Relaxed structures: C2/m MgV2O6(001) on P42/mnm GeO2(101)

3 cells of MgV2O6(001) on 2 of GeO2(101), with [130] along [1-1-1]; the film is strained by +1.0% and −4.8% in the plane and +2.1% along its normal. The learned potential PET-MAD placed the film on the substrate, for up to three pairs of terminations. DFT then relaxed up to 6 Å on each side of the interface, with the rest of the substrate held and the rest of the film rigid, and the same atoms of each slab alone.

The interface (32 Ge, 9 Mg, 118 O and 18 V atoms), relaxed in r2SCAN+rVV10:
177
Lattice="4.3996 5.2558 0 -4.3996 5.2558 0 0 0 51.2" pbc="T T F"
O 0.731 1.677 6.624
O -2.934 4.305 6.625
O 1.466 4.305 6.625
O 0.731 6.933 6.624
Ge 1.815 2.829 7.497
Ge -4.02 5.458 7.497
Ge 0.379 5.458 7.497
Ge 1.814 8.085 7.497
O -0.781 4.257 8.185
O -1.423 6.884 8.18
O 2.976 6.884 8.18
O -0.781 9.513 8.185
O 1.278 3.014 9.221
O -3.478 5.643 9.222
O 0.922 5.643 9.222
O 1.278 8.269 9.221
Ge -0.044 4.176 9.911
Ge -2.156 6.803 9.909
Ge 2.243 6.803 9.909
Ge -0.044 9.431 9.911
O -0.88 2.686 10.66
O -1.32 5.314 10.659
O 3.079 5.314 10.659
O -0.88 7.942 10.66
O 0.853 4.1 11.579
O -3.052 6.729 11.579
O 1.348 6.729 11.579
O 0.853 9.356 11.579
Ge 0 2.609 12.32
Ge -2.2 5.237 12.32
Ge 2.2 5.237 12.32
Ge 0 7.865 12.32
O -0.856 1.106 13.055
O -1.344 3.734 13.055
O 3.055 3.734 13.055
O -0.856 6.362 13.055
O 0.856 2.539 13.992
O -3.056 5.167 13.992
O 1.344 5.167 13.992
O 0.856 7.795 13.992
Ge 0 1.036 14.727
Ge -2.2 3.664 14.727
Ge 2.2 3.664 14.727
Ge 0 6.292 14.727
O -1.344 2.161 15.462
O -0.856 4.789 15.462
O 3.544 4.789 15.462
O -1.344 7.417 15.462
O 1.344 3.594 16.398
O -3.544 6.222 16.398
O 0.856 6.222 16.398
O 1.344 8.85 16.398
Ge 0 4.719 17.134
Ge -2.2 7.347 17.134
Ge 2.2 7.347 17.134
Ge 0 9.975 17.134
O -0.856 3.216 17.869
O -1.344 5.844 17.869
O 3.055 5.844 17.869
O -0.856 8.472 17.869
O 1.344 2.021 18.805
O -3.544 4.649 18.805
O 0.856 4.649 18.805
O 1.344 7.277 18.805
Ge 0 3.146 19.541
Ge -2.2 5.774 19.541
Ge 2.2 5.774 19.541
Ge 0 8.402 19.541
O -0.856 1.65 20.267
O -1.346 4.274 20.274
O 3.051 4.277 20.278
O -0.853 6.901 20.285
O 0.854 3.082 21.212
O -3.061 5.707 21.208
O 1.332 5.701 21.201
O 0.864 8.331 21.2
Ge 0.005 1.587 21.931
Ge -2.212 4.194 21.935
Ge 2.178 4.222 21.954
Ge 0.03 6.829 21.963
O -1.356 2.677 22.654
O -0.897 5.344 22.669
O 3.549 5.349 22.654
O -1.305 7.994 22.665
O -3.078 4.103 23.596
O 1.33 4.127 23.631
O 0.856 6.72 23.634
O 0.85 1.53 23.661
Ge -4.346 5.23 24.266
Ge -2.107 7.913 24.317
Ge -2.122 2.554 24.359
Ge -0.235 5.221 24.399
O -0.962 3.737 25.096
O -1.392 6.5 25.142
O -0.881 9.187 25.097
O 3.138 6.281 25.183
O 1.288 7.775 25.919
O 0.719 5.407 25.994
O 1.636 3.075 26.138
O -3.324 5.223 26.163
V 2.28 4.948 26.28
V -2.764 6.758 26.974
V 1.202 8.924 27.096
O -0.29 8.703 27.737
O 0.292 1.741 27.858
O 2.445 5.432 27.856
O -1.639 6.455 28.206
O -2.035 3.424 28.361
Mg -1.217 1.649 29.084
Mg -1.007 4.883 29.3
Mg -0.922 8.139 29.424
O 0.044 3.23 30.028
O 0.141 6.54 30.028
O -0.02 10.095 30.035
O -1.962 4.917 31.05
O 2.501 6.67 31.044
O 2.453 3.098 31.076
V -3.582 4.881 31.445
V 0.835 3.12 31.482
V 0.913 6.619 31.516
O 0.663 1.373 32.025
O 0.663 4.877 32.025
O 0.663 8.381 32.025
O -0.72 3.144 32.825
O 3.68 4.896 32.825
O -0.72 6.648 32.825
V -0.937 1.396 33.354
V -0.937 4.9 33.354
V -0.937 8.404 33.354
O 1.848 3.069 33.742
O -2.552 4.821 33.742
O 1.848 6.573 33.742
O -0.194 1.427 34.852
O -0.194 4.931 34.852
O -0.194 8.435 34.852
Mg 0.906 3.133 35.53
Mg -3.493 4.885 35.53
Mg 0.906 6.637 35.53
O -2.4 3.087 36.206
O 2 4.839 36.206
O -2.4 6.591 36.206
O -0.039 3.199 37.315
O -0.039 6.703 37.315
O -0.039 10.207 37.315
V -1.653 3.118 37.703
V 2.747 4.87 37.703
V -1.652 6.622 37.703
O 2.531 3.125 38.232
O -1.868 4.877 38.232
O 2.531 6.629 38.232
O 1.149 1.392 39.032
O 1.149 4.896 39.032
O 1.149 8.4 39.032
V 0.955 3.146 39.574
V -3.445 4.898 39.574
V 0.954 6.649 39.574
O -0.666 3.135 39.955
O 3.734 4.886 39.955
O -0.666 6.638 39.955
O 1.728 3.144 41.046
O -2.671 4.896 41.046
O 1.728 6.648 41.046
Mg -1.559 3.139 41.757
Mg 2.84 4.891 41.757
Mg -1.559 6.643 41.757
O -0.528 1.385 42.517
O -0.528 4.889 42.517
O -0.528 8.393 42.517
O -2.528 3.14 43.51
O 1.872 4.891 43.51
O -2.527 6.643 43.51
V 0.315 1.387 43.96
V 0.315 4.89 43.96
V 0.315 8.394 43.96
O 0.097 3.145 44.588
O 0.097 6.649 44.588
O 0.097 10.153 44.588

The strained slab of C2/m MgV2O6(001) alone (9 Mg, 54 O and 18 V atoms), relaxed in r2SCAN+rVV10:
81
Lattice="4.3996 5.2558 0 -4.3996 5.2558 0 0 0 32" pbc="T T F"
O 1.702 3.141 6.959
O -2.697 4.893 6.959
O 1.702 6.645 6.959
V 1.469 4.894 7.58
V -2.931 6.646 7.58
V 1.469 8.398 7.58
O -0.093 1.39 8.019
O -0.093 4.894 8.019
O -0.093 8.397 8.019
O -2.099 3.142 9.028
O 2.3 4.894 9.028
O -2.099 6.646 9.028
Mg -1.058 1.389 9.775
Mg -1.058 4.894 9.775
Mg -1.058 8.397 9.775
O 0.055 3.139 10.482
O 0.055 6.643 10.482
O 0.055 10.147 10.482
O 2.454 3.149 11.573
O -1.945 4.901 11.573
O 2.454 6.653 11.573
V 0.835 3.138 11.954
V -3.565 4.89 11.954
V 0.835 6.642 11.954
O 0.638 1.388 12.497
O 0.638 4.892 12.497
O 0.638 8.396 12.497
O -0.744 3.16 13.297
O 3.655 4.912 13.297
O -0.744 6.664 13.297
V -0.962 1.412 13.826
V -0.962 4.916 13.826
V -0.961 8.419 13.826
O 1.823 3.084 14.214
O -2.576 4.836 14.214
O 1.823 6.588 14.214
O -0.219 1.443 15.323
O -0.219 4.947 15.323
O -0.219 8.451 15.323
Mg 0.882 3.149 16.002
Mg -3.518 4.901 16.002
Mg 0.882 6.652 16.002
O -2.424 3.102 16.678
O 1.975 4.854 16.678
O -2.424 6.606 16.678
O -0.063 3.215 17.786
O -0.063 6.718 17.786
O -0.063 10.222 17.786
V -1.677 3.134 18.174
V 2.722 4.886 18.174
V -1.677 6.638 18.174
O 2.506 3.14 18.704
O -1.893 4.892 18.704
O 2.506 6.644 18.704
O 1.124 1.408 19.503
O 1.124 4.912 19.503
O 1.124 8.415 19.503
V 0.93 3.161 20.046
V -3.47 4.913 20.046
V 0.93 6.665 20.046
O -0.69 3.15 20.427
O 3.709 4.902 20.427
O -0.69 6.654 20.427
O 1.703 3.159 21.518
O -2.696 4.911 21.518
O 1.703 6.663 21.518
Mg -1.584 3.155 22.229
Mg 2.816 4.907 22.229
Mg -1.584 6.659 22.229
O -0.553 1.401 22.988
O -0.553 4.905 22.988
O -0.553 8.409 22.988
O -2.552 3.155 23.981
O 1.847 4.907 23.981
O -2.552 6.659 23.981
V 0.291 1.402 24.431
V 0.291 4.906 24.431
V 0.291 8.41 24.431
O 0.072 3.16 25.06
O 0.072 6.664 25.06
O 0.072 10.168 25.06
